Relaxed crystal structures

Lu3Mg2GaTi2O12 (I41/acd), relaxed in r2SCAN:
{"group": "I4_1/acd", "origin": 2, "cell": {"a": 12.298, "c": 12.28}, "sites": [["Lu", "8b", 0, 0.25, 0.125], ["Lu", "16e", 0.1224, 0, 0.25], ["Mg", "16c", 0, 0, 0], ["Ga", "8a", 0, 0.25, 0.375], ["Ti", "16e", 0.3731, 0, 0.25], ["O", "32g", -0.0313, 0.0581, 0.1546], ["O", "32g", 0.1556, -0.0273, 0.0605], ["O", "32g", 0.0616, 0.1545, -0.0254]]}

CaLu2Mg2Ti3O12 (I41/acd), relaxed in r2SCAN:
{"group": "I4_1/acd", "origin": 2, "cell": {"a": 12.368, "c": 12.415}, "sites": [["Ca", "8b", 0, 0.25, 0.125], ["Lu", "16e", 0.1229, 0, 0.25], ["Mg", "16c", 0, 0, 0], ["Ti", "8a", 0, 0.25, 0.375], ["Ti", "16e", 0.3742, 0, 0.25], ["O", "32g", -0.0294, 0.0528, 0.1545], ["O", "32g", 0.1554, -0.0266, 0.0579], ["O", "32g", 0.0638, 0.1546, -0.0334]]}

Lu3Mg2AlTi2O12 (I41/acd), relaxed in r2SCAN:
{"group": "I4_1/acd", "origin": 2, "cell": {"a": 12.264, "c": 12.192}, "sites": [["Lu", "8b", 0, 0.25, 0.125], ["Lu", "16e", 0.1218, 0, 0.25], ["Mg", "16c", 0, 0, 0], ["Al", "8a", 0, 0.25, 0.375], ["Ti", "16e", 0.3729, 0, 0.25], ["O", "32g", -0.0312, 0.059, 0.1544], ["O", "32g", 0.1556, -0.0262, 0.0599], ["O", "32g", 0.0596, 0.157, -0.0301]]}

Lu2Mg2BeHfTi2O12 (I41/acd), relaxed in r2SCAN:
{"group": "I4_1/acd", "origin": 2, "cell": {"a": 12.204, "c": 11.761}, "sites": [["Hf", "8b", 0, 0.25, 0.125], ["Lu", "16e", 0.1195, 0, 0.25], ["Mg", "16c", 0, 0, 0], ["Be", "8a", 0, 0.25, 0.375], ["Ti", "16e", 0.3715, 0, 0.25], ["O", "32g", -0.0329, 0.0648, 0.1545], ["O", "32g", 0.155, -0.0252, 0.0609], ["O", "32g", 0.0542, 0.1607, -0.0265]]}

Lu2Mg3Ti2GeO12 (I41/acd), relaxed in r2SCAN:
{"group": "I4_1/acd", "origin": 2, "cell": {"a": 12.295, "c": 12.062}, "sites": [["Mg", "8b", 0, 0.25, 0.125], ["Lu", "16e", 0.1205, 0, 0.25], ["Mg", "16c", 0, 0, 0], ["Ge", "8a", 0, 0.25, 0.375], ["Ti", "16e", 0.3729, 0, 0.25], ["O", "32g", -0.0309, 0.0575, 0.1546], ["O", "32g", 0.1545, -0.0254, 0.0595], ["O", "32g", 0.0591, 0.1578, -0.0302]]}
